Relaxed point defects in GeHg18S20 (P-42m)

Each is one defect in a periodic cell, named by the atoms that it adds and removes. Nearby atoms may have rearranged, and its site needn't be the most stable one. Unless it was free, the lattice is the bulk crystal's, which may come from another functional.

One interstitial S atom (Ge4Hg72S81, charge -2), relaxed in r2SCAN+rVV10:
157
Lattice="11.7691 0 0 0 11.7691 0 0 0 28.6107" pbc="T T T"
Ge 0.058 5.823 0.095
S 7.543 7.399 0.929
S 10.249 10.104 0.928
S 1.111 1.165 0.951
S 7.311 1.362 1.003
S 4.714 4.768 0.966
S 4.522 10.343 1.003
S 10.479 4.418 1.158
S 1.464 7.177 1.155
Hg 2.925 0.175 2.294
Hg 5.717 2.955 2.304
S 2.491 3.382 2.309
Hg 5.91 8.682 2.379
Hg 8.975 11.745 2.375
Hg 8.869 5.821 2.503
Hg 0.065 8.791 2.507
Hg 0.146 3.189 3.066
Hg 2.665 5.738 3.057
S 4.568 1.314 3.929
S 7.359 4.358 3.92
S 7.444 10.212 3.868
S 1.529 10.298 3.919
S 10.23 1.542 3.985
S 4.34 7.415 3.976
S 10.097 7.558 3.977
Hg 3.011 2.882 5.104
S 1.207 4.685 5.062
Hg 5.892 5.88 5.273
Hg 0.005 11.759 5.277
Hg 6.034 11.629 5.358
Hg 8.796 3.012 5.524
Hg 2.887 8.857 5.514
Hg 11.284 6.383 5.748
Hg 8.69 8.963 5.695
S 1.495 1.425 6.825
S 4.464 4.391 6.83
S 7.336 1.431 6.943
S 4.458 10.322 6.94
S 7.244 7.35 6.964
S 10.305 10.407 6.965
S 10.06 4.518 7.125
S 1.375 7.606 7.125
Hg 0.071 3.03 8.068
Hg 2.857 5.821 8.063
Hg 2.927 0.019 8.318
Hg 5.869 2.961 8.325
Hg 8.836 0.094 8.484
Hg 5.794 8.826 8.484
Hg 8.554 5.939 8.612
Hg 11.719 9.104 8.618
S 10.378 1.577 9.84
S 1.475 4.415 9.778
S 4.312 7.28 9.839
S 4.4 1.485 9.863
S 10.241 7.416 9.899
S 7.357 10.302 9.898
S 7.209 4.366 10.032
S 1.524 10.452 10.032
Hg 0.009 5.876 11.193
Hg 5.858 0.026 11.31
Hg 8.871 2.939 11.319
Hg 2.915 2.97 11.265
Hg 2.947 8.785 11.317
Hg 11.716 0.145 11.415
Hg 5.742 5.94 11.413
Hg 8.8 8.854 11.414
S 7.364 1.471 12.821
S 10.325 4.446 12.804
S 1.441 7.331 12.802
S 4.416 10.291 12.821
S 1.497 1.547 12.885
S 4.34 4.39 12.884
S 7.322 7.355 12.862
S 10.3 10.333 12.861
Hg 8.792 0.012 14.314
Hg 5.888 2.939 14.267
Hg 11.755 3.003 14.316
Hg 2.882 5.898 14.314
Hg 8.839 5.877 14.268
Hg 0.007 8.813 14.266
Hg 5.873 8.861 14.315
Hg 2.947 11.767 14.267
S 4.448 1.437 15.778
S 10.316 1.463 15.778
S 1.442 4.444 15.841
S 7.352 4.423 15.765
S 4.422 7.337 15.778
S 10.324 7.33 15.78
S 1.462 10.302 15.763
S 7.341 10.313 15.816
Hg 2.957 2.923 17.179
Hg 8.826 2.944 17.192
Hg 2.939 8.827 17.192
Hg 8.841 8.81 17.195
Hg 5.877 0.007 17.331
Hg 5.901 5.891 17.272
Hg 11.758 11.746 17.268
Hg 11.75 5.904 17.352
S 1.495 1.456 18.694
S 7.389 1.489 18.74
S 4.424 4.385 18.695
S 10.284 4.368 18.749
S 1.515 7.37 18.75
S 7.389 7.358 18.73
S 4.394 10.264 18.739
S 10.293 10.263 18.73
Hg 0.002 2.881 20.193
Hg 5.893 2.956 20.206
Hg 2.997 5.879 20.193
Hg 8.823 5.863 20.216
Hg 0.015 8.828 20.218
Hg 5.883 8.805 20.2
Hg 2.922 11.755 20.205
Hg 8.846 11.767 20.204
S 4.452 1.428 21.643
S 1.515 4.365 21.617
S 10.393 1.36 21.7
S 7.308 4.457 21.699
S 10.42 7.229 21.667
S 4.52 7.259 21.698
S 1.424 10.342 21.701
S 7.284 10.366 21.663
Hg 8.845 8.8 22.824
Hg 8.85 2.914 22.948
Hg 2.964 8.797 22.949
Hg 2.977 2.902 23.083
Hg 5.841 0.035 23.317
Hg 0.122 5.755 23.263
Hg 5.886 5.828 23.428
Hg 0.056 11.764 23.433
S 7.495 7.402 24.548
S 10.246 10.153 24.544
S 7.363 1.57 24.581
S 10.38 4.23 24.566
S 1.649 7.266 24.564
S 4.311 10.282 24.584
S 1.566 1.503 24.704
S 4.379 4.316 24.7
Hg 9.021 5.878 25.916
Hg 0 8.627 25.911
Hg 5.91 8.874 25.935
Hg 8.769 11.737 25.927
Hg 0.009 2.867 26.304
Hg 5.933 2.974 26.274
Hg 3.015 5.87 26.301
Hg 2.911 11.718 26.277
S 10.34 1.186 27.493
S 7.538 4.49 27.476
S 4.689 7.306 27.5
S 1.389 10.109 27.469
S 7.298 10.352 27.49
S 4.491 1.392 27.632
S 1.463 4.419 27.648
S 10.457 7.193 27.566
Ge 6.187 5.943 28.517
Ge 11.702 11.458 28.508
Ge 5.931 11.722 28.592

One interstitial S atom (Ge4Hg72S81, charge -1, atomic moments summing to 0.7 μB), loosely relaxed in r2SCAN+rVV10:
157
Lattice="11.7691 0 0 0 11.7691 0 0 0 28.6107" pbc="T T T"
Ge 0.026 5.855 0.059
S 7.492 7.402 0.907
S 10.251 10.159 0.906
S 1.127 1.179 1.028
S 7.311 1.375 0.999
S 4.7 4.755 1.036
S 4.509 10.342 1.002
S 10.375 4.46 1.069
S 1.421 7.278 1.066
Hg 2.934 0.094 2.325
Hg 5.793 2.948 2.327
S 2.384 3.492 2.325
Hg 5.918 8.72 2.394
Hg 8.935 11.737 2.392
Hg 8.788 5.876 2.483
Hg 0.009 8.866 2.484
Hg 11.73 3.168 2.833
Hg 2.707 5.923 2.829
S 4.462 1.422 3.95
S 7.388 4.341 3.944
S 7.437 10.219 3.891
S 1.545 10.266 3.943
S 10.213 1.528 3.989
S 4.356 7.438 3.984
S 10.117 7.536 3.955
S 1.29 4.606 4.799
Hg 5.896 5.879 5.248
Hg 0.008 11.756 5.249
Hg 5.958 11.7 5.259
Hg 3.032 2.858 5.436
Hg 8.777 2.967 5.584
Hg 2.924 8.878 5.58
Hg 11.38 6.28 5.656
Hg 8.729 8.927 5.658
S 1.45 1.393 6.898
S 7.303 1.411 6.937
S 4.495 4.437 6.901
S 7.265 7.332 6.941
S 4.476 10.353 6.936
S 10.324 10.389 6.942
S 10.188 4.469 7.067
S 1.419 7.472 7.068
Hg 0.05 2.951 8.27
Hg 2.934 5.838 8.268
Hg 2.942 0.007 8.367
Hg 8.823 0.045 8.432
Hg 5.88 2.944 8.37
Hg 5.842 8.834 8.433
Hg 8.681 5.923 8.508
Hg 11.732 8.975 8.512
S 1.475 4.412 9.842
S 4.395 1.491 9.879
S 10.315 1.529 9.866
S 4.357 7.34 9.866
S 10.257 7.398 9.895
S 7.357 10.299 9.892
S 7.292 4.386 9.961
S 1.502 10.365 9.961
Hg 5.867 0.019 11.309
Hg 2.925 2.961 11.335
Hg 5.814 5.913 11.35
Hg 11.766 5.889 11.263
Hg 11.742 0.071 11.35
Hg 8.845 2.947 11.364
Hg 2.939 8.81 11.363
Hg 8.804 8.849 11.399
S 7.35 1.467 12.829
S 10.316 4.437 12.825
S 1.449 7.339 12.825
S 7.331 7.351 12.846
S 4.419 10.305 12.83
S 10.303 10.324 12.845
S 1.473 1.499 12.857
S 4.387 4.412 12.857
Hg 2.941 0.001 14.287
Hg 8.808 0.007 14.305
Hg 5.883 2.943 14.287
Hg 11.762 2.969 14.309
Hg 2.915 5.891 14.309
Hg 8.827 5.888 14.285
Hg 5.876 8.844 14.305
Hg 11.765 8.826 14.284
S 4.436 1.448 15.785
S 10.312 1.458 15.785
S 1.456 4.428 15.812
S 7.352 4.42 15.777
S 4.425 7.341 15.785
S 10.316 7.337 15.785
S 1.464 10.301 15.777
S 7.347 10.306 15.801
Hg 2.951 2.93 17.206
Hg 8.827 2.941 17.21
Hg 2.942 8.825 17.21
Hg 8.834 8.817 17.213
Hg 5.895 5.885 17.278
Hg 11.761 5.89 17.313
Hg 5.884 11.767 17.306
Hg 11.765 11.756 17.278
S 1.497 1.459 18.719
S 7.385 1.476 18.74
S 4.423 4.384 18.719
S 10.293 4.377 18.743
S 1.505 7.359 18.743
S 7.385 7.353 18.737
S 4.406 10.268 18.74
S 10.299 10.266 18.737
Hg 0.008 2.904 20.197
Hg 5.898 2.94 20.207
Hg 2.978 5.874 20.196
Hg 8.83 5.863 20.21
Hg 0.018 8.82 20.211
Hg 5.889 8.806 20.203
Hg 2.94 11.752 20.208
Hg 8.846 11.761 20.203
S 1.48 4.402 21.648
S 4.474 1.407 21.667
S 10.384 1.377 21.693
S 7.319 4.446 21.698
S 4.505 7.267 21.693
S 10.397 7.252 21.674
S 1.435 10.331 21.699
S 7.311 10.34 21.671
Hg 8.85 8.797 22.902
Hg 2.972 2.909 23.029
Hg 8.853 2.914 22.969
Hg 2.965 8.795 22.97
Hg 0.071 5.808 23.282
Hg 5.885 11.766 23.308
Hg 5.893 5.84 23.37
Hg 0.041 11.758 23.371
S 7.401 1.529 24.602
S 10.342 4.266 24.591
S 1.615 7.305 24.591
S 7.47 7.391 24.579
S 4.352 10.248 24.601
S 10.259 10.179 24.577
S 1.562 1.503 24.671
S 4.379 4.319 24.671
Hg 8.954 5.866 25.982
Hg 0.014 8.693 25.98
Hg 5.914 8.833 26.01
Hg 8.816 11.733 26.007
Hg 0.024 2.89 26.217
Hg 5.927 2.942 26.182
Hg 2.993 5.854 26.218
Hg 2.941 11.723 26.181
S 10.361 1.258 27.528
S 7.476 4.462 27.508
S 4.621 7.289 27.532
S 1.421 10.171 27.504
S 7.296 10.354 27.531
S 4.484 1.397 27.62
S 1.433 4.448 27.643
S 10.424 7.226 27.561
Ge 6.126 5.931 28.512
Ge 11.721 11.522 28.506
Ge 5.913 11.739 28.587

One interstitial Hg atom (Ge4Hg73S80, charge +2), relaxed in r2SCAN+rVV10:
157
Lattice="11.7691 0 0 0 11.7691 0 0 0 28.6107" pbc="T T T"
Ge 5.858 0.02 0.008
Ge 0.019 5.858 0.009
S 7.267 1.436 0.985
S 10.377 4.445 0.987
S 1.434 7.271 0.985
S 7.26 7.263 1.002
S 4.441 10.381 0.987
S 10.382 10.385 1.003
S 1.344 1.346 1.293
S 4.535 4.54 1.296
Hg 8.842 5.904 2.469
Hg 5.899 8.844 2.466
Hg 11.748 8.809 2.467
Hg 8.805 11.752 2.469
Hg 6.038 2.822 2.7
Hg 11.61 3.061 2.698
Hg 2.816 6.044 2.702
Hg 3.061 11.614 2.703
S 10.173 1.494 4.023
S 7.477 4.389 4.022
S 10.238 7.414 3.961
S 4.388 7.477 4.022
S 1.493 10.173 4.022
S 7.413 10.236 3.96
S 4.349 1.535 4.056
S 1.532 4.349 4.053
Hg 5.889 5.889 5.296
Hg 11.737 5.914 5.333
Hg 5.916 11.737 5.334
Hg 11.763 11.763 5.296
Hg 8.826 8.826 5.638
Hg 2.94 2.944 5.745
Hg 8.826 2.942 5.72
Hg 2.942 8.826 5.72
S 1.398 1.4 6.943
S 4.484 4.485 6.944
S 7.308 7.309 6.925
S 10.343 10.344 6.925
S 7.297 1.41 6.959
S 10.354 4.473 6.96
S 1.409 7.297 6.958
S 4.473 10.355 6.96
Hg 2.94 0.002 8.438
Hg 0 2.941 8.439
Hg 5.882 2.944 8.438
Hg 2.943 5.884 8.439
Hg 8.816 5.899 8.43
Hg 5.897 8.816 8.431
Hg 11.755 8.836 8.43
Hg 8.837 11.756 8.431
S 4.395 1.489 9.896
S 10.282 1.481 9.893
S 1.488 4.395 9.896
S 7.37 4.403 9.892
S 4.403 7.371 9.893
S 10.281 7.372 9.895
S 1.481 10.282 9.892
S 7.372 10.281 9.895
Hg 0 -0.001 11.328
Hg 5.885 -0.001 11.323
Hg -0.001 5.885 11.323
Hg 5.885 5.884 11.329
Hg 2.942 2.943 11.415
Hg 8.826 2.942 11.401
Hg 2.942 8.827 11.402
Hg 8.827 8.826 11.412
S 1.458 1.458 12.842
S 7.344 1.46 12.836
S 4.426 4.426 12.843
S 10.309 4.424 12.836
S 1.46 7.344 12.836
S 7.343 7.342 12.842
S 4.424 10.309 12.836
S 10.311 10.31 12.842
Hg 8.826 0.003 14.301
Hg 5.888 2.941 14.301
Hg 11.766 2.943 14.301
Hg 2.941 5.888 14.301
Hg 8.827 5.881 14.301
Hg 0.003 8.826 14.301
Hg 5.882 8.827 14.301
Hg 2.943 11.766 14.301
S 4.426 1.458 15.784
S 10.31 1.459 15.789
S 1.458 4.426 15.784
S 7.344 4.424 15.789
S 4.425 7.344 15.789
S 10.311 7.342 15.784
S 1.459 10.31 15.789
S 7.343 10.311 15.784
Hg 2.943 2.943 17.187
Hg 8.827 2.942 17.198
Hg 2.943 8.827 17.198
Hg 8.827 8.826 17.19
Hg 5.884 0 17.273
Hg 0 5.884 17.273
Hg 5.885 5.885 17.276
Hg 11.768 11.768 17.277
S 1.488 1.488 18.729
S 7.371 1.48 18.732
S 4.396 4.396 18.729
S 10.282 4.403 18.733
S 1.481 7.371 18.732
S 7.372 7.371 18.729
S 4.403 10.282 18.733
S 10.281 10.281 18.73
Hg 5.884 2.94 20.16
Hg 11.768 2.941 20.161
Hg 2.939 5.883 20.16
Hg 8.835 5.897 20.17
Hg 5.898 8.835 20.169
Hg 11.754 8.815 20.17
Hg 2.941 11.767 20.162
Hg 8.814 11.753 20.17
S 4.485 1.397 21.678
S 10.354 1.41 21.664
S 1.397 4.485 21.678
S 7.294 4.474 21.665
S 4.474 7.294 21.664
S 10.342 7.308 21.697
S 7.308 10.342 21.698
S 1.409 10.354 21.666
Hg 2.948 2.948 22.851
Hg 8.826 2.944 22.882
Hg 2.945 8.826 22.881
Hg 8.827 8.827 22.968
Hg 5.919 5.919 23.265
Hg 11.764 5.891 23.295
Hg 11.736 11.737 23.26
Hg 5.89 11.765 23.295
S 1.534 1.535 24.566
S 7.477 1.49 24.601
S 4.352 4.353 24.57
S 10.176 4.396 24.601
S 1.489 7.478 24.6
S 4.395 10.176 24.6
S 7.413 7.413 24.667
S 10.241 10.242 24.665
Hg 11.588 2.794 25.89
Hg 6.056 3.078 25.896
Hg 3.079 6.059 25.895
Hg 2.792 11.587 25.889
Hg 8.813 5.903 26.136
Hg 5.903 8.815 26.135
Hg 11.74 8.831 26.135
Hg 8.831 11.742 26.135
S 4.542 1.334 27.308
S 1.332 4.545 27.307
S 10.373 1.432 27.639
S 7.273 4.447 27.64
S 4.445 7.277 27.64
S 10.38 7.267 27.633
S 1.428 10.376 27.639
S 7.266 10.381 27.633
Ge 0.015 0.019 28.607
Hg 2.94 2.942 28.576
Ge 5.858 5.861 28.602

One interstitial Ge atom (Ge5Hg72S80, charge +4), loosely relaxed in r2SCAN+rVV10:
157
Lattice="11.7691 0 0 0 11.7691 0 0 0 28.6107" pbc="T T T"
Ge 11.659 0.006 0.006
Ge 2.942 11.767 0.003
Ge 5.996 11.763 0.006
S 7.33 1.47 0.927
S 10.324 10.299 0.927
S 4.433 4.449 0.961
S 10.374 4.48 0.988
S 1.452 7.321 0.961
S 7.279 7.29 0.987
S 1.458 1.162 1.201
S 4.427 10.607 1.202
Hg 8.827 0 2.428
Hg 5.968 3.046 2.384
Hg 11.689 8.725 2.385
Hg 2.942 5.884 2.452
Hg 8.828 5.888 2.501
Hg 11.569 3.32 2.85
Hg 6.084 8.448 2.851
Hg 2.942 0.001 3.719
S 10.247 1.492 3.919
S 7.406 10.278 3.919
S 7.424 4.35 3.972
S 10.231 7.423 3.973
S 4.518 1.709 4.117
S 1.623 4.406 4.063
S 4.26 7.364 4.063
S 1.367 10.062 4.118
Hg 6.002 0.006 5.433
Hg 5.863 5.808 5.354
Hg 0.02 5.961 5.354
Hg 11.651 11.764 5.435
Hg 8.833 2.922 5.66
Hg 8.819 8.848 5.66
Hg 2.943 3.007 5.875
Hg 2.94 8.764 5.875
S 1.405 1.4 6.938
S 10.35 4.468 6.892
S 7.302 7.301 6.892
S 4.479 10.37 6.937
S 7.363 1.434 7.001
S 4.495 4.507 7.049
S 1.389 7.263 7.048
S 10.29 10.336 7.001
Hg 11.737 2.968 8.429
Hg 8.825 5.885 8.414
Hg 5.915 8.802 8.428
Hg 2.942 0 8.475
Hg 5.915 2.93 8.507
Hg 11.737 8.838 8.507
Hg 8.826 -0.001 8.568
Hg 2.941 5.885 8.577
S 4.399 1.479 9.903
S 10.309 1.505 9.916
S 1.461 4.366 9.916
S 7.396 4.417 9.905
S 4.421 7.405 9.916
S 10.255 7.352 9.905
S 1.484 10.29 9.903
S 7.343 10.264 9.917
Hg 5.891 5.884 11.341
Hg 11.758 5.884 11.342
Hg 0.01 0.007 11.361
Hg 2.945 2.931 11.431
Hg 8.832 2.95 11.436
Hg 2.937 8.837 11.432
Hg 8.818 8.818 11.437
Hg 5.871 11.761 11.362
S 7.344 1.457 12.834
S 4.42 4.431 12.83
S 1.461 7.337 12.83
S 10.306 10.312 12.834
S 1.459 1.465 12.853
S 10.316 4.424 12.851
S 7.334 7.344 12.851
S 4.422 10.304 12.854
Hg 2.94 0 14.297
Hg 8.825 0 14.301
Hg 0.001 2.945 14.316
Hg 5.879 2.945 14.284
Hg 2.941 5.885 14.302
Hg 8.825 5.884 14.294
Hg 0.002 8.824 14.284
Hg 5.881 8.822 14.316
S 4.42 1.463 15.764
S 10.308 1.456 15.787
S 1.461 4.429 15.791
S 7.336 4.425 15.763
S 4.42 7.339 15.792
S 10.314 7.343 15.762
S 1.46 10.306 15.764
S 7.342 10.313 15.786
Hg 5.869 0.008 17.239
Hg 2.934 2.925 17.171
Hg 8.816 2.948 17.16
Hg 2.946 8.843 17.171
Hg 8.832 8.819 17.16
Hg 0.012 11.76 17.241
Hg 5.897 5.885 17.254
Hg 11.753 5.883 17.253
S 1.485 1.475 18.723
S 7.339 1.507 18.704
S 4.425 4.362 18.699
S 10.249 4.419 18.715
S 7.4 7.35 18.715
S 1.456 7.405 18.699
S 4.397 10.294 18.722
S 10.31 10.261 18.704
Hg 8.825 0 20.03
Hg 2.941 5.884 20.008
Hg 2.942 0.001 20.14
Hg 11.731 2.929 20.087
Hg 5.918 8.839 20.088
Hg 5.919 2.975 20.177
Hg 8.823 5.883 20.195
Hg 11.73 8.793 20.176
S 10.289 1.432 21.619
S 1.381 4.514 21.562
S 4.5 7.253 21.563
S 7.362 10.336 21.619
S 4.48 1.405 21.688
S 7.302 4.467 21.738
S 10.348 7.3 21.737
S 1.401 10.364 21.686
Hg 2.934 3.015 22.715
Hg 2.944 8.751 22.713
Hg 8.825 2.921 22.951
Hg 8.826 8.847 22.95
Hg 6.018 0.015 23.166
Hg 0.01 5.797 23.249
Hg 5.871 5.971 23.25
Hg 11.634 11.755 23.164
S 1.355 1.701 24.486
S 4.527 10.066 24.485
S 4.258 4.414 24.552
S 1.625 7.352 24.552
S 7.409 1.492 24.717
S 10.238 4.34 24.661
S 7.414 7.427 24.66
S 10.242 10.277 24.715
Hg 2.94 0.001 24.875
Hg 6.079 3.327 25.747
Hg 11.573 8.443 25.745
Hg 8.827 5.885 26.094
Hg 8.827 0.001 26.191
Hg 11.717 3.026 26.219
Hg 2.943 5.884 26.156
Hg 5.937 8.745 26.219
S 4.431 1.156 27.422
S 1.452 10.612 27.422
S 7.277 4.478 27.624
S 10.376 7.292 27.624
S 10.324 1.479 27.701
S 1.457 4.447 27.664
S 4.428 7.323 27.663
S 7.33 10.29 27.701
Ge 0.046 5.885 28.606
Ge 5.838 5.885 28.606

One interstitial Ge atom (Ge5Hg72S80, charge +2), relaxed in r2SCAN+rVV10:
157
Lattice="11.7691 0 0 0 11.7691 0 0 0 28.6107" pbc="T T T"
Ge 5.774 0.11 0.039
Ge 0.124 5.758 0.041
Ge 2.95 2.929 0.552
S 7.455 7.442 0.944
S 10.213 10.2 0.944
S 7.243 1.466 1.003
S 10.422 4.407 1.007
S 1.476 7.229 1.006
S 4.418 10.41 1.003
S 1.183 1.179 1.227
S 4.705 4.699 1.225
Hg 8.865 5.916 2.442
Hg 11.737 8.788 2.44
Hg 5.926 8.858 2.436
Hg 8.794 11.726 2.437
Hg 5.994 2.892 2.684
Hg 11.659 2.989 2.7
Hg 2.899 5.991 2.695
Hg 2.993 11.661 2.683
S 4.335 1.55 4.031
S 10.166 1.453 4.001
S 1.567 4.318 4.032
S 7.504 4.405 3.998
S 10.263 7.391 3.978
S 4.429 7.486 4
S 1.479 10.149 3.995
S 7.408 10.244 3.978
Hg 0.005 5.88 5.321
Hg 5.928 5.904 5.293
Hg 11.748 11.721 5.292
Hg 5.896 11.755 5.316
Hg 8.834 8.815 5.618
Hg 8.833 2.929 5.687
Hg 2.953 8.818 5.685
Hg 2.948 2.931 5.782
S 1.393 1.378 6.931
S 7.296 1.415 6.944
S 10.369 4.449 6.94
S 4.503 4.488 6.93
S 1.434 7.284 6.942
S 7.325 7.308 6.94
S 10.342 10.326 6.938
S 4.466 10.356 6.943
Hg 0.002 2.921 8.438
Hg 5.893 2.944 8.44
Hg 2.961 5.879 8.438
Hg 8.84 5.876 8.417
Hg 0.005 8.812 8.418
Hg 5.893 8.824 8.417
Hg 2.937 11.758 8.44
Hg 8.829 11.757 8.417
S 4.398 1.484 9.886
S 10.28 1.47 9.893
S 1.497 4.385 9.882
S 7.384 4.398 9.892
S 4.412 7.371 9.892
S 10.295 7.356 9.89
S 1.484 10.267 9.893
S 7.372 10.279 9.89
Hg 0.012 5.87 11.322
Hg 5.895 5.88 11.323
Hg 0 11.756 11.325
Hg 5.886 11.765 11.32
Hg 2.945 2.935 11.412
Hg 8.832 2.934 11.41
Hg 2.947 8.817 11.41
Hg 8.832 8.815 11.392
S 1.459 1.45 12.837
S 7.342 1.455 12.84
S 4.43 4.422 12.837
S 10.318 4.416 12.84
S 1.465 7.332 12.841
S 7.35 7.34 12.84
S 4.426 10.308 12.839
S 10.308 10.299 12.839
Hg 0.005 2.932 14.308
Hg 5.886 2.94 14.305
Hg 2.949 5.875 14.309
Hg 8.833 5.878 14.299
Hg 0.002 8.817 14.299
Hg 5.888 8.824 14.299
Hg 2.941 11.763 14.306
Hg 8.825 11.761 14.299
S 10.309 1.45 15.791
S 4.422 1.46 15.791
S 1.466 4.414 15.794
S 7.345 4.424 15.791
S 4.431 7.34 15.791
S 10.312 7.337 15.792
S 1.456 10.304 15.792
S 7.343 10.306 15.793
Hg 2.945 2.935 17.22
Hg 8.828 2.937 17.197
Hg 2.944 8.821 17.197
Hg 8.828 8.821 17.198
Hg 5.881 0.002 17.278
Hg 0.006 5.876 17.276
Hg 5.896 5.891 17.286
Hg 11.76 11.755 17.285
S 1.48 1.474 18.743
S 7.373 1.479 18.738
S 4.407 4.401 18.742
S 10.282 4.398 18.736
S 1.484 7.368 18.736
S 4.402 10.277 18.736
S 7.377 7.372 18.753
S 10.278 10.274 18.751
Hg 11.749 2.924 20.17
Hg 5.91 2.959 20.174
Hg 2.96 5.902 20.171
Hg 8.85 5.896 20.183
Hg 5.902 8.848 20.183
Hg 11.756 8.803 20.182
Hg 2.927 11.741 20.174
Hg 8.805 11.75 20.184
S 4.482 1.401 21.656
S 10.338 1.405 21.688
S 1.406 4.476 21.657
S 7.324 4.47 21.691
S 4.474 7.318 21.687
S 10.365 7.288 21.728
S 1.413 10.328 21.691
S 7.294 10.358 21.731
Hg 2.938 2.932 22.837
Hg 8.829 8.822 22.945
Hg 8.833 2.938 22.951
Hg 2.939 8.818 22.956
Hg 5.852 0.022 23.311
Hg 0.028 5.853 23.31
Hg 5.923 5.923 23.259
Hg 11.728 11.722 23.264
S 1.531 1.522 24.56
S 7.391 1.547 24.641
S 10.271 4.323 24.646
S 4.354 4.351 24.558
S 1.558 7.377 24.649
S 4.33 10.259 24.647
S 7.428 7.414 24.669
S 10.232 10.221 24.672
Hg 11.666 2.737 26.014
Hg 6.009 3.154 25.996
Hg 3.151 5.987 26.018
Hg 2.749 11.661 26.018
Hg 8.803 0 26.063
Hg 8.864 5.879 26.064
Hg 0.01 8.794 26.063
Hg 5.888 8.85 26.058
S 4.335 1.555 27.526
S 1.568 4.315 27.531
S 10.309 1.371 27.649
S 7.355 4.503 27.648
S 10.532 7.124 27.561
S 4.516 7.344 27.649
S 1.383 10.298 27.648
S 7.137 10.515 27.558
Ge 6.035 6.023 28.596
Ge 11.631 11.619 28.592

S in place of one Hg atom (Ge4Hg71S81, charge +2), relaxed in r2SCAN+rVV10:
156
Lattice="11.7691 0 0 0 11.7691 0 0 0 28.6107" pbc="T T T"
S 1.411 1.411 1.005
S 7.299 1.412 0.982
S 4.477 4.477 1.005
S 10.358 4.47 0.982
S 1.409 7.297 0.983
S 7.292 7.291 1.006
S 4.472 10.361 0.983
S 10.358 10.358 1.003
Hg 2.96 0.009 2.431
Hg 0.009 2.961 2.429
Hg 5.917 2.957 2.425
Hg 2.954 5.913 2.425
Hg 8.812 5.851 2.427
Hg 5.855 8.816 2.425
Hg 11.761 8.811 2.428
Hg 8.81 11.761 2.427
S 4.387 1.526 3.944
S 10.209 1.56 3.931
S 1.528 4.38 3.945
S 10.242 7.386 3.943
S 1.56 10.21 3.932
S 7.392 10.24 3.944
S 7.424 4.346 3.984
S 4.347 7.422 3.978
Hg 11.766 -0.001 5.063
Hg 5.892 0.001 5.233
Hg 5.881 5.884 5.207
Hg 11.763 5.88 5.232
Hg 3.033 3.029 5.492
Hg 8.734 8.731 5.496
Hg 8.834 2.928 5.596
Hg 2.93 8.831 5.591
S 1.447 1.434 6.755
S 10.335 10.319 6.753
S 7.305 1.429 6.948
S 4.489 4.484 6.94
S 10.338 4.46 6.943
S 1.439 7.287 6.934
S 7.281 7.277 6.943
S 4.477 10.328 6.93
Hg 3.093 0.229 8.186
Hg 0.256 3.084 8.193
Hg 11.544 8.68 8.192
Hg 8.693 11.516 8.195
Hg 5.876 2.95 8.413
Hg 2.961 5.871 8.414
Hg 8.826 5.894 8.41
Hg 5.898 8.816 8.413
S 10.62 1.152 9.695
S 1.254 10.516 9.703
S 4.35 1.541 9.906
S 1.538 4.359 9.914
S 7.41 4.363 9.893
S 4.338 7.433 9.894
S 10.229 7.419 9.908
S 7.411 10.233 9.914
S 0.042 11.726 10.768
Hg 5.884 0.011 11.188
Hg 11.761 5.887 11.189
Hg 5.864 5.897 11.252
Hg 2.91 2.913 11.599
Hg 8.845 8.85 11.601
Hg 8.606 3.164 11.773
Hg 3.11 8.661 11.757
S 4.459 4.46 12.844
S 7.303 7.303 12.846
S 1.418 1.417 12.859
S 7.303 1.386 12.858
S 10.384 4.467 12.858
S 1.377 7.306 12.854
S 10.346 10.347 12.854
S 4.465 10.393 12.854
Hg 2.886 0.03 14.361
Hg 0.025 2.88 14.354
Hg 5.85 2.925 14.362
Hg 2.927 5.866 14.351
Hg 8.847 5.919 14.364
Hg 5.908 8.845 14.352
Hg 11.736 8.885 14.359
Hg 8.891 11.744 14.353
S 4.408 1.457 15.828
S 10.286 1.483 15.841
S 1.457 4.411 15.812
S 7.348 4.422 15.784
S 4.418 7.353 15.785
S 10.315 7.361 15.83
S 1.481 10.288 15.837
S 7.358 10.316 15.815
Hg 0.002 0 17.321
Hg 5.89 0 17.336
Hg 2.948 2.96 17.292
Hg 8.8 2.971 17.287
Hg 0.006 5.877 17.336
Hg 5.885 5.887 17.299
Hg 2.965 8.806 17.289
Hg 8.812 8.823 17.292
S 1.481 1.483 18.764
S 7.361 1.486 18.773
S 4.415 4.417 18.767
S 10.285 4.41 18.773
S 1.487 7.358 18.772
S 7.354 7.356 18.767
S 4.412 10.285 18.771
S 10.288 10.29 18.764
Hg 2.945 0.003 20.236
Hg 8.83 0.003 20.24
Hg 0.001 2.942 20.24
Hg 0.002 8.826 20.235
Hg 5.882 2.947 20.253
Hg 2.949 5.884 20.258
Hg 8.827 5.891 20.253
Hg 5.889 8.826 20.255
S 4.465 1.418 21.715
S 10.351 1.421 21.713
S 1.416 4.467 21.715
S 7.301 4.471 21.718
S 4.471 7.303 21.723
S 10.354 7.307 21.716
S 1.42 10.352 21.706
S 7.305 10.356 21.715
Hg 2.94 2.941 23.001
Hg 8.827 2.944 23
Hg 2.94 8.831 23
Hg 8.828 8.83 23.001
Hg 0.003 11.767 23.343
Hg 5.884 0.001 23.352
Hg 0 5.886 23.352
Hg 5.887 5.884 23.363
S 1.527 1.528 24.649
S 7.415 1.53 24.65
S 4.353 10.242 24.65
S 10.242 10.243 24.649
S 4.353 4.354 24.652
S 10.24 4.356 24.65
S 1.528 7.417 24.65
S 7.417 7.418 24.652
Hg 2.939 0.001 26.116
Hg 8.83 0.001 26.115
Hg -0.001 2.94 26.115
Hg 5.884 2.941 26.115
Hg 2.941 5.887 26.113
Hg 8.828 5.885 26.115
Hg 5.882 8.829 26.114
Hg 11.768 8.831 26.116
S 4.468 1.417 27.61
S 10.358 1.412 27.614
S 1.414 4.47 27.608
S 7.296 4.473 27.61
S 4.472 7.298 27.611
S 10.353 7.301 27.61
S 1.411 10.358 27.615
S 7.299 10.355 27.608
Ge 0 0.001 28.592
Ge 5.885 0.002 28.576
Ge 5.884 5.885 28.585
Ge 11.767 5.884 28.576
